Relaxed structures: La3Co on amorphous ZrO2

The learned potential PET-MAD made the oxide and the electrode by melting and quenching. DFT then relaxed the atoms toward forces of 0.1 eV/Å.

A periodic stack of oxide and electrode (Co10La30O84Zr42), relaxed in r2SCAN:
166
Lattice="10.5 0 0 0 10.5 0 0 0 26.1976" pbc="T T T"
Zr 4.46 10.31 0.25
Zr 8.224 1.83 0.413
Zr 7.504 8.51 0.408
Zr 3.95 3.209 0.555
O 0.233 4.79 0.726
O 7.82 3.88 0.81
O 6.31 6.879 0.9
O 2.107 2.494 1.117
O 2.676 10.158 1.132
Zr 10.156 6.58 1.181
O 7.603 10.454 1.235
O 4.982 1.509 1.395
O 10.018 2.269 1.409
O 3.087 7.582 1.377
O 0.436 10.229 1.83
O 4.316 4.613 1.896
O 5.39 9.352 1.944
O 8.743 8.246 2.031
Zr 4.785 7.37 2.269
O 7.783 1.921 2.591
Zr 1.973 8.808 2.618
O 8.933 5.723 2.729
Zr 8.937 3.664 2.774
O 0.669 7.248 2.803
Zr 9.107 10.293 2.768
Zr 1.217 1.782 2.851
Zr 6.059 0.747 3.021
O 0.192 3.342 3.796
O 5.372 6.194 3.811
O 3.507 8.231 3.81
O 2.856 2.675 3.871
Zr 4.227 4.349 3.914
O 2.019 0.162 3.994
Zr 9.377 7.141 4.14
O 7.521 10.239 4.088
O 5.456 2.426 4.163
O 10.031 9.091 4.227
O 8.255 3.733 4.709
O 2.688 5.267 4.741
O 4.912 10.374 4.666
Zr 3.714 1.396 5.187
O 7.666 7.638 5.204
O 10.3 5.918 5.414
Zr 0.538 10.29 5.577
O 5.327 4.597 5.68
Zr 3.69 8.78 5.738
Zr 5.94 6.652 5.814
Zr 10.178 3.691 5.857
O 1.602 8.296 5.86
Zr 6.76 3.116 6.043
Zr 7.293 9.673 6.023
Zr 1.787 6.247 6.177
O 0.226 1.72 6.301
O 2.783 0.068 6.506
O 7.04 1.138 6.568
O 3.862 6.854 6.603
O 4.54 2.346 6.727
O 9.24 9.777 6.706
O 5.646 8.702 6.779
O 1.16 4.443 7.114
O 8.671 3.508 7.253
La 4.189 4.459 7.854
La 8.986 1.282 8.213
La 5.364 1.055 8.684
La 9.411 8.255 8.71
La 1.918 0.411 8.802
La 7.564 4.784 9.146
La 5.185 7.76 9.117
La 0.945 4.309 9.583
Co 7.227 9.738 9.903
Co 2.941 2.232 9.988
Co 9.921 9.725 10.388
La 1.493 7.597 11.024
Co 6.058 5.674 11.262
La 4.324 3.721 11.389
La 7.784 0.757 11.624
La 0.883 1.461 11.906
La 7.603 7.811 11.942
La 4.304 10.36 11.889
La 8.776 4.319 12.641
Co 1.435 5.107 12.651
Co 0.007 9.456 12.708
Co 2.365 9.202 13.149
La 4.048 6.638 13.254
La 10.392 7.622 14.169
La 5.631 2.758 14.447
La 1.711 4.163 14.623
La 2.385 0.209 14.93
La 9.12 0.426 15.031
La 7.099 5.958 15.138
La 5.8 9.164 15.198
Co 7.611 3.048 15.499
Co 4.399 5.974 15.963
Co 7.76 8.97 16.368
La 2.656 7.348 16.895
La 9.18 4.141 17.213
La 4.585 4.438 17.813
La 6.633 1.227 17.911
La 9.833 8.189 17.951
La 1.84 1.337 18.341
La 6.055 7.853 18.585
O 0.167 3.024 18.669
O 2.656 5.976 18.904
O 10.253 6.173 19.53
O 5.419 2.834 19.586
Zr 1.192 4.576 19.697
O 8.164 7.925 19.674
O 3.904 8.483 19.727
O 10.15 10.061 19.839
O 3.439 0.989 19.952
O 7.983 1.229 20.045
O 6.185 9.873 19.953
Zr 9.902 2.141 20.442
O 5.271 6.073 20.448
Zr 3.402 6.718 20.648
Zr 8.144 9.751 20.663
Zr 7.075 2.995 20.783
Zr 3.712 2.832 20.946
Zr 4.436 10.076 20.948
Zr 8.943 6.517 21.037
O 2.63 4.743 21.215
O 10.445 4.001 21.274
O 7.731 4.864 21.424
O 1.868 7.86 21.585
Zr 0.658 9.658 21.584
O 9.569 8.402 21.908
O 7.104 7.39 22.027
O 9.978 0.823 22.242
O 5.333 3.765 22.181
O 2.552 10.209 22.212
O 4.787 1.233 22.389
Zr 6.011 5.718 22.493
O 7.38 10.129 22.529
O 4.631 8.766 22.606
O 7.636 2.262 22.716
O 2.708 2.805 22.805
O 3.799 6.307 22.862
Zr 9.159 3.899 23.015
O 9.454 6.027 23.005
Zr 2.723 8.157 23.437
Zr 2.323 4.801 23.452
Zr 6.433 8.601 23.554
Zr 2.959 1.042 23.693
Zr 8.713 0.606 23.85
O 0.686 9.224 23.795
Zr 5.91 2.568 23.871
O 0.514 4.122 23.942
O 7.268 4.457 23.942
O 1.477 6.659 24.069
Zr 9.99 7.551 24.18
O 6.091 6.696 24.33
O 8.31 8.869 24.598
O 9.307 2.595 24.833
O 1.41 1.334 24.947
O 3.048 9.643 24.886
O 7.051 1.265 24.998
O 4.358 1.524 25.097
O 2.689 4.035 25.294
O 5.41 3.897 25.453
O 5.831 9.187 25.459
O 9.571 0.275 25.717
Zr 0.701 3.191 25.81
Zr 6.915 5.308 25.809
O 8.65 6.638 25.832
Zr 0.987 10.052 25.946
O 0.349 8.074 26.119

A periodic stack of oxide and electrode (Co10La30O84Zr42), relaxed in r2SCAN:
166
Lattice="10.5 0 0 0 10.5 0 0 0 25.5391" pbc="T T T"
O 4.393 2.956 0.021
O 5.039 9.939 0.046
Zr 4.296 8.049 0.083
O 1.129 0.494 0.157
Zr 8.177 2.142 0.248
Zr 1.795 5.485 0.25
O 9.408 3.904 0.309
Zr 2.454 2.138 0.521
Zr 7.083 5.84 0.588
O 8.829 0.233 0.671
O 6.307 1.441 0.847
O 7.623 7.775 0.889
O 5.202 6.301 1.014
O 2.486 7.291 0.995
O 6.998 3.913 1.366
O 2.753 4.129 1.64
O 10.001 8.627 1.581
O 0.402 5.809 1.733
Zr 10.477 0.307 1.869
O 3.84 1.341 1.935
Zr 5.158 3.248 1.907
Zr 5.412 0.009 2.076
O 4.541 8.624 2.138
O 9.133 2.063 2.2
O 1.362 1.794 2.328
Zr 9.509 4.191 2.42
Zr 1.014 7.67 2.521
O 8.345 5.856 2.747
O 1.549 9.686 2.991
Zr 4.568 6.854 3.152
O 6.989 9.886 3.185
O 6.075 2.039 3.348
O 4.874 4.826 3.331
Zr 8.401 8.092 3.334
O 2.503 6.49 3.615
O 9.44 10.303 3.62
Zr 2.623 0.809 3.686
O 0.542 3.999 3.713
Zr 2.499 4.392 3.778
O 6.469 7.266 3.785
Zr 8.043 1.342 4.023
O 3.502 2.688 4.229
O 8.432 3.413 4.165
O 4.426 10.455 4.196
O 10.341 7.871 4.339
Zr 7.328 5.314 4.649
Zr 5.908 9.062 4.981
O 4.29 7.618 5.126
O 1.353 1.094 5.225
Zr 5.213 2.33 5.358
O 7.941 8.803 5.442
Zr 0.065 9.973 5.364
O 6.654 0.869 5.554
Zr 2.208 7.075 5.747
O 9.243 1.166 5.759
O 2.176 4.832 5.752
La 10.407 3.265 5.864
O 6.13 4.014 5.862
O 8.887 5.131 6.048
O 1.933 9.131 6.028
Zr 8.967 7.167 6.508
O 4.181 1.585 6.905
O 0.651 6.803 7.049
O 5.421 9.368 6.954
Zr 3.442 10.178 7.017
O 9.815 9.272 7.099
La 7.74 10.461 7.483
La 5.229 7.086 7.726
La 7.401 4.377 8.027
La 2.201 5.122 8.257
La 0.789 8.587 8.853
Co 7.651 6.608 9.074
La 3.917 2.007 9.346
Co 2.765 10.459 9.401
La 0.271 1.923 9.707
La 9.904 5.447 10.456
La 8.208 8.544 10.731
La 4.91 9.348 10.738
La 5.28 5.289 11.036
Co 9.548 0.694 11.117
La 7.305 1.91 11.103
Co 7.628 4.875 11.2
La 2.272 6.867 11.375
Co 0.031 7.781 12.058
La 1.4 10.171 12.248
La 2.261 3.171 13.1
La 8.174 6.529 13.463
Co 6.499 8.808 13.471
La 8.742 10.081 13.772
La 9.112 2.869 14.028
Co 3.413 5.186 13.987
La 4.86 0.551 14.315
La 4.694 7.532 14.252
La 5.66 4.003 14.447
La 0.948 6.333 14.526
Co 1.424 1.31 15.336
Co 0.172 3.814 15.562
Co 6.188 1.729 16.012
La 1.149 9.73 15.959
La 2.731 3.707 16.607
La 7.206 9.43 16.722
La 8.507 5.156 17.01
La 10.191 2.007 17.714
La 3.373 7.27 17.657
La 3.644 0.573 17.755
Zr 6.673 1.999 18.32
O 8.288 0.572 18.353
O 8.217 3.353 18.616
O 2.721 5.033 18.726
O 9.417 5.75 19.076
O 7.707 8.539 19.079
O 4.922 6.668 19.334
O 1.602 7.534 19.304
O 0.548 0.015 19.413
O 5.596 0.382 19.429
O 5.171 3.128 19.387
O 0.421 3.579 19.715
Zr 0.999 5.667 19.805
Zr 5.505 8.775 19.761
Zr 4.295 4.883 20.004
Zr 9.07 10.087 19.967
O 3.068 0.651 20.217
Zr 8.258 6.946 20.381
Zr 2.001 9.253 20.416
Zr 8.97 3.845 20.474
Zr 1.359 1.873 20.721
O 9.508 1.66 20.905
O 7.329 5.106 20.893
Zr 4.795 1.656 21.026
O 3.166 3.054 20.977
O 9.691 8.319 20.96
O 3.956 8.599 21.192
O 6.588 7.7 21.273
O 6.823 2.429 21.352
O 2.487 5.577 21.37
O 9.992 5.73 21.482
O 7.795 10.218 21.509
O 1.306 0.204 22.05
O 4.778 5.272 22.053
O 1.588 7.989 22.165
O 1.076 3.227 22.405
O 8.674 3.65 22.542
O 5.332 0.31 22.608
Zr 8.154 1.415 22.601
Zr 3.5 7.185 22.589
Zr 6.51 4.204 22.673
Zr 10.257 7.337 22.842
Zr 6.536 8.988 22.823
O 4.717 2.886 22.921
Zr 2.971 4.026 22.872
O 8.316 7.873 23.463
Zr 10.227 3.818 23.835
O 5.261 7.699 23.815
Zr 1.682 10.102 23.907
O 6.943 2.474 24.061
O 3.079 5.756 24.13
O 7.528 10.342 24.096
O 9.525 1.864 24.162
O 2.959 8.608 24.183
O 3.118 1.094 24.335
O 7.038 5.287 24.268
O 0.253 5.827 24.257
O 0.051 8.876 24.289
Zr 5.199 1.3 24.471
O 1.675 3.589 24.803
Zr 8.736 8.978 25.232

A periodic stack of oxide and electrode (Co10La30O84Zr42), relaxed in r2SCAN:
166
Lattice="10.5 0 0 0 10.5 0 0 0 26.2548" pbc="T T T"
O 4.134 2.583 0.003
Zr 6.581 5.739 0.43
Zr 3.168 7.391 0.38
Zr 8.418 9.165 0.446
O 2.196 0.54 0.624
O 8.261 2.11 0.563
O 4.381 9.071 0.615
Zr 9.29 4.077 0.67
O 0.659 2.747 0.794
Zr 6.166 2.5 0.994
O 10.066 0.014 1.145
O 4.647 6.289 1.13
O 1.459 8.309 1.065
O 6.86 7.878 1.225
O 0.334 5.126 1.512
O 4.996 0.886 1.701
O 9.443 7.928 1.653
O 2.795 4.058 1.841
O 5.718 4.357 1.869
O 8.142 5.602 1.909
O 7.557 10.168 2.006
Zr 1.436 10.021 2.21
Zr 5.545 9.522 2.287
Zr 0.628 6.816 2.436
Zr 8.929 1.258 2.501
O 9.335 3.313 2.73
O 2.825 7.005 2.65
Zr 4.039 5.229 2.88
O 6.99 2.136 3.014
Zr 1.107 3.36 2.969
Zr 7.879 7.363 3.061
O 0.464 1.133 3.271
Zr 7.328 4.174 3.3
O 3.273 9.776 3.269
O 5.777 8.049 3.682
O 2.758 2.348 3.807
O 0.937 8.669 3.846
O 1.545 5.161 3.893
O 9.78 6.64 3.915
O 5.667 0.129 4.234
O 5.174 4.032 4.165
O 7.284 5.933 4.393
O 8.735 0.959 4.577
Zr 2.965 7.863 4.622
Zr 3.641 0.866 4.657
O 8.187 8.619 4.722
O 3.924 6.092 4.921
O 0.326 3.227 5.111
Zr 6.881 1.571 5.17
O 7.544 3.544 5.351
Zr 10.048 8.071 5.424
Zr 0.114 1.165 5.474
Zr 6.19 8.838 5.574
Zr 0.772 5.097 5.827
O 2.059 0.565 5.867
O 4.09 9.039 5.865
O 4.826 2.071 6.004
Zr 4.386 4.206 5.992
O 1.514 7.249 5.968
Zr 7.55 5.369 6.369
O 10.207 9.865 6.419
O 9.54 6.248 6.484
O 6.809 0.032 6.589
O 2.499 4.372 6.722
O 6.751 7.333 6.78
O 5.783 4.809 7.277
La 1.831 9.583 7.866
La 5.018 1.016 8.341
La 8.472 10.462 8.414
La 1.181 2.891 8.555
La 2.588 5.793 8.961
La 9.655 6.295 8.999
La 6.207 7.147 9.067
La 6.919 3.728 9.56
Co 2.357 0.673 9.856
Co 6.837 10.225 10.084
Co 1.331 5.024 10.824
Co 7.449 5.458 11.116
La 4.453 9.595 11.165
La 10.042 0.461 11.392
La 2.975 2.349 11.534
La 1.264 7.639 11.845
La 9.719 4.331 11.857
La 4.587 5.34 12.219
La 7.799 8.167 12.278
La 6.734 1.547 12.56
Co 4.695 0.619 13.596
Co 9.588 9.94 13.62
La 2.111 0.002 14.077
La 1.489 4.702 14.417
La 4.314 8.084 14.41
Co 4.348 5.229 14.55
La 7.491 5.207 14.593
La 9.826 1.785 14.983
La 9.912 7.997 15.178
La 4.476 2.524 15.422
Co 2.464 7.081 15.47
Co 6.805 7.547 15.624
La 6.984 9.893 15.798
Co 9.616 4.333 17.004
La 4.634 6.073 17.151
La 7.821 3.084 17.707
La 1.007 5.914 17.84
La 1.913 9.172 17.773
La 1.327 2.359 17.992
La 8.199 6.796 18.198
O 1.246 0.279 19.449
O 3.262 2.35 19.581
O 1.325 4.25 19.642
O 7.609 4.893 19.624
O 4.09 5.603 19.569
O 3.973 9.239 19.637
O 1.829 7.555 19.682
O 8.279 2.427 20.123
Zr 9.726 4.036 20.146
O 5.893 7.369 20.056
Zr 9.672 0.702 20.163
O 9.857 6.217 20.185
Zr 3.161 0.513 20.33
O 7.589 10.478 20.251
Zr 3.193 4.077 20.594
Zr 3.609 7.383 20.688
Zr 6.02 9.344 20.69
Zr 6.137 5.442 20.767
Zr 0.202 7.782 20.972
O 5.166 0.71 21.08
O 5.339 3.567 21.072
O 0.091 2.15 21.346
Zr 6.756 1.909 21.395
O 9.97 9.637 21.578
O 2.407 0.29 22.088
O 9.324 4.217 22.24
O 4.184 5.812 22.157
O 4.467 8.586 22.17
O 2.095 4.163 22.271
O 1.939 7.568 22.279
O 6.935 8.769 22.441
O 7.028 5.618 22.597
O 7.952 0.822 22.785
O 9.536 7.505 22.917
Zr 0.48 3.161 23.045
O 6.613 2.85 23.231
Zr 8.701 9.419 23.245
Zr 2.591 9.338 23.387
Zr 8.993 5.707 23.551
Zr 2.455 5.843 23.658
Zr 5.582 4.566 23.809
O 0.494 5.203 23.917
Zr 5.572 8.301 23.989
O 4.338 10.014 24.329
O 3.685 4.341 24.35
O 3.396 7.625 24.522
Zr 7.742 1.803 24.627
O 1.688 2.363 24.616
O 1.176 9.992 24.566
O 9.631 2.696 24.684
O 5.766 6.421 24.819
O 7.463 8.61 24.886
O 9.073 0.045 25.017
O 8.503 5.46 25.515
O 6.218 0.99 25.64
O 6.386 3.872 25.561
Zr 0.406 1.05 25.666
O 2.253 5.731 25.806
Zr 4.134 0.554 26.094
Zr 2.483 3.671 26.091
